Relaxed structures from a DFT study of the reaction SiH2(g) → SiH2* (addition to dangling bonds; the Si atom bridges the two sites) at the two atoms of one dimer (bare Si and bare Si) on otherwise H-covered Si(001)-2×1

They can include metastable forms and reference structures, such as a clean host or a free molecule. Learned potentials proposed many of the starting structures, and made any amorphous part.

A slab (H48Si113), relaxed in r2SCAN+rVV10 with the first 64 atoms held:
161
Lattice="15.3748 0 0 0 15.3748 0 0 0 27.5" pbc="T T F"
H 1.922 0.789 6
H 5.766 0.789 6
H 9.609 0.789 6
H 13.453 0.789 6
H 1.922 3.055 6
H 5.766 3.055 6
H 9.609 3.055 6
H 13.453 3.055 6
H 1.922 4.633 6
H 5.766 4.633 6
H 9.609 4.633 6
H 13.453 4.633 6
H 1.922 6.899 6
H 5.766 6.899 6
H 9.609 6.899 6
H 13.453 6.899 6
H 1.922 8.476 6
H 5.766 8.476 6
H 9.609 8.476 6
H 13.453 8.476 6
H 1.922 10.742 6
H 5.766 10.742 6
H 9.609 10.742 6
H 13.453 10.742 6
H 1.922 12.32 6
H 5.766 12.32 6
H 9.609 12.32 6
H 13.453 12.32 6
H 1.922 14.586 6
H 5.766 14.586 6
H 9.609 14.586 6
H 13.453 14.586 6
Si 1.922 1.922 6.968
Si 5.766 1.922 6.968
Si 9.609 1.922 6.968
Si 13.453 1.922 6.968
Si 1.922 5.766 6.968
Si 5.766 5.766 6.968
Si 9.609 5.766 6.968
Si 13.453 5.766 6.968
Si 1.922 9.609 6.968
Si 5.766 9.609 6.968
Si 9.609 9.609 6.968
Si 13.453 9.609 6.968
Si 1.922 13.453 6.968
Si 5.766 13.453 6.968
Si 9.609 13.453 6.968
Si 13.453 13.453 6.968
Si 0 1.922 8.327
Si 3.844 1.922 8.327
Si 7.687 1.922 8.327
Si 11.531 1.922 8.327
Si 0 5.766 8.327
Si 3.844 5.766 8.327
Si 7.687 5.766 8.327
Si 11.531 5.766 8.327
Si 0 9.609 8.327
Si 3.844 9.609 8.327
Si 7.687 9.609 8.327
Si 11.531 9.609 8.327
Si 0 13.453 8.327
Si 3.844 13.453 8.327
Si 7.687 13.453 8.327
Si 11.531 13.453 8.327
Si 3.87 0 9.681
Si 7.645 0.001 9.677
Si 11.561 0 9.682
Si 15.339 0.003 9.683
Si 3.862 3.842 9.68
Si 7.635 3.837 9.67
Si 11.556 3.843 9.683
Si 15.328 3.847 9.689
Si 3.879 7.689 9.683
Si 7.657 7.695 9.692
Si 11.562 7.689 9.686
Si 15.343 7.689 9.686
Si 3.895 11.53 9.685
Si 7.686 11.519 9.704
Si 11.569 11.529 9.687
Si 15.364 11.536 9.675
Si 9.587 3.811 10.93
Si 9.599 15.362 10.944
Si 1.918 0.004 10.958
Si 1.908 3.849 10.959
Si 1.924 7.69 10.959
Si 9.616 7.668 10.975
Si 1.939 11.536 10.956
Si 9.646 11.473 11.012
Si 13.45 0.02 11.124
Si 5.749 3.835 11.112
Si 13.436 3.867 11.14
Si 5.762 7.689 11.128
Si 13.45 7.702 11.127
Si 5.786 11.521 11.132
Si 13.475 11.564 11.099
Si 5.757 15.371 11.118
Si 9.535 5.72 12.235
Si 1.91 1.927 12.274
Si 9.59 1.905 12.264
Si 1.904 5.77 12.278
Si 1.948 9.615 12.271
Si 9.597 13.444 12.257
Si 1.923 13.457 12.273
Si 9.621 9.532 12.381
Si 5.751 1.916 12.515
Si 13.439 1.94 12.535
Si 5.751 5.751 12.503
Si 5.801 9.605 12.545
Si 13.507 9.653 12.488
Si 5.762 13.452 12.519
Si 13.46 13.473 12.52
Si 13.429 5.798 12.554
Si 11.335 5.74 13.717
Si 11.413 13.515 13.731
Si 0.1 1.93 13.771
Si 3.726 1.926 13.763
Si 7.775 1.914 13.754
Si 11.397 1.942 13.762
Si 0.098 5.78 13.788
Si 3.731 5.763 13.751
Si 7.753 5.81 13.755
Si 0.138 9.62 13.764
Si 3.761 9.615 13.765
Si 11.541 9.718 13.824
Si 7.788 13.442 13.757
Si 0.111 13.461 13.768
Si 3.736 13.458 13.766
Si 7.804 9.512 13.851
Si 0.716 0.008 14.987
Si 3.124 0.005 14.985
Si 10.793 0.029 14.982
Si 0.714 3.849 14.992
Si 3.123 3.85 14.983
Si 10.741 3.847 14.979
Si 8.334 3.857 14.956
Si 10.334 7.453 14.991
Si 0.76 7.7 14.988
Si 3.161 7.689 14.974
Si 0.73 11.541 14.987
Si 3.138 11.535 14.986
Si 8.375 11.515 14.979
Si 10.779 11.642 14.975
Si 8.387 15.369 14.978
Si 8.028 7.613 15.288
H 13.382 7.829 15.683
Si 12.085 8.523 15.866
H 0.18 0.001 16.381
H 3.66 0.008 16.378
H 11.339 0.005 16.371
H 0.183 3.843 16.388
H 7.808 3.842 16.353
H 3.66 3.851 16.375
H 11.295 3.877 16.366
H 0.27 7.715 16.398
H 3.692 7.68 16.369
H 0.188 11.529 16.379
H 3.671 11.541 16.381
H 7.889 11.566 16.39
H 11.312 11.688 16.366
H 7.851 15.366 16.371
H 12.117 9.486 16.989

A slab (H48Si113), relaxed in r2SCAN+rVV10 with the first 64 atoms held:
161
Lattice="15.3748 0 0 0 15.3748 0 0 0 27.5" pbc="T T F"
H 1.922 0.789 6
H 5.766 0.789 6
H 9.609 0.789 6
H 13.453 0.789 6
H 1.922 3.055 6
H 5.766 3.055 6
H 9.609 3.055 6
H 13.453 3.055 6
H 1.922 4.633 6
H 5.766 4.633 6
H 9.609 4.633 6
H 13.453 4.633 6
H 1.922 6.899 6
H 5.766 6.899 6
H 9.609 6.899 6
H 13.453 6.899 6
H 1.922 8.476 6
H 5.766 8.476 6
H 9.609 8.476 6
H 13.453 8.476 6
H 1.922 10.742 6
H 5.766 10.742 6
H 9.609 10.742 6
H 13.453 10.742 6
H 1.922 12.32 6
H 5.766 12.32 6
H 9.609 12.32 6
H 13.453 12.32 6
H 1.922 14.586 6
H 5.766 14.586 6
H 9.609 14.586 6
H 13.453 14.586 6
Si 1.922 1.922 6.968
Si 5.766 1.922 6.968
Si 9.609 1.922 6.968
Si 13.453 1.922 6.968
Si 1.922 5.766 6.968
Si 5.766 5.766 6.968
Si 9.609 5.766 6.968
Si 13.453 5.766 6.968
Si 1.922 9.609 6.968
Si 5.766 9.609 6.968
Si 9.609 9.609 6.968
Si 13.453 9.609 6.968
Si 1.922 13.453 6.968
Si 5.766 13.453 6.968
Si 9.609 13.453 6.968
Si 13.453 13.453 6.968
Si 0 1.922 8.327
Si 3.844 1.922 8.327
Si 7.687 1.922 8.327
Si 11.531 1.922 8.327
Si 0 5.766 8.327
Si 3.844 5.766 8.327
Si 7.687 5.766 8.327
Si 11.531 5.766 8.327
Si 0 9.609 8.327
Si 3.844 9.609 8.327
Si 7.687 9.609 8.327
Si 11.531 9.609 8.327
Si 0 13.453 8.327
Si 3.844 13.453 8.327
Si 7.687 13.453 8.327
Si 11.531 13.453 8.327
Si 3.87 0 9.681
Si 7.645 0.001 9.677
Si 11.561 0 9.682
Si 15.339 0.003 9.683
Si 3.862 3.842 9.68
Si 7.635 3.837 9.67
Si 11.556 3.843 9.683
Si 15.328 3.847 9.689
Si 3.879 7.689 9.683
Si 7.657 7.695 9.692
Si 11.562 7.689 9.686
Si 15.344 7.689 9.686
Si 3.894 11.53 9.685
Si 7.685 11.519 9.704
Si 11.569 11.529 9.687
Si 15.364 11.536 9.675
Si 9.587 3.811 10.93
Si 9.599 15.362 10.944
Si 1.918 0.004 10.958
Si 1.909 3.849 10.959
Si 1.924 7.69 10.959
Si 9.616 7.669 10.975
Si 1.938 11.536 10.956
Si 9.645 11.475 11.011
Si 13.45 0.019 11.124
Si 5.75 3.836 11.112
Si 13.436 3.866 11.14
Si 5.762 7.689 11.128
Si 13.45 7.702 11.127
Si 5.785 11.522 11.132
Si 13.475 11.564 11.1
Si 5.757 15.371 11.118
Si 9.535 5.72 12.235
Si 1.911 1.927 12.274
Si 9.59 1.905 12.264
Si 1.904 5.77 12.277
Si 1.947 9.615 12.271
Si 9.597 13.444 12.257
Si 1.924 13.457 12.273
Si 9.62 9.533 12.379
Si 5.751 1.916 12.515
Si 13.44 1.939 12.535
Si 5.752 5.752 12.504
Si 5.801 9.606 12.544
Si 13.507 9.652 12.489
Si 5.763 13.452 12.519
Si 13.459 13.472 12.52
Si 13.43 5.798 12.554
Si 11.335 5.741 13.717
Si 11.413 13.514 13.731
Si 0.1 1.93 13.77
Si 3.726 1.926 13.763
Si 7.776 1.914 13.755
Si 11.398 1.942 13.762
Si 0.099 5.78 13.788
Si 3.731 5.762 13.75
Si 7.754 5.811 13.758
Si 0.139 9.619 13.765
Si 3.76 9.615 13.764
Si 11.539 9.715 13.823
Si 7.788 13.442 13.757
Si 0.111 13.46 13.768
Si 3.736 13.458 13.766
Si 7.804 9.512 13.85
Si 0.716 0.007 14.987
Si 3.124 0.005 14.985
Si 10.793 0.028 14.982
Si 0.714 3.849 14.992
Si 3.123 3.85 14.983
Si 10.742 3.847 14.98
Si 8.335 3.857 14.957
Si 10.337 7.457 14.989
Si 0.761 7.7 14.989
Si 3.162 7.688 14.974
Si 0.73 11.541 14.987
Si 3.139 11.534 14.986
Si 8.375 11.514 14.978
Si 10.779 11.64 14.974
Si 8.387 15.37 14.978
Si 8.03 7.615 15.289
H 13.391 7.831 15.669
Si 12.093 8.52 15.864
H 0.181 0.001 16.381
H 3.66 0.008 16.378
H 11.339 0.005 16.372
H 0.183 3.842 16.388
H 7.809 3.841 16.354
H 3.661 3.851 16.375
H 11.296 3.878 16.366
H 0.271 7.714 16.399
H 3.695 7.68 16.368
H 0.19 11.53 16.379
H 3.672 11.54 16.381
H 7.889 11.564 16.39
H 11.311 11.685 16.366
H 7.852 15.366 16.372
H 12.133 9.49 16.98
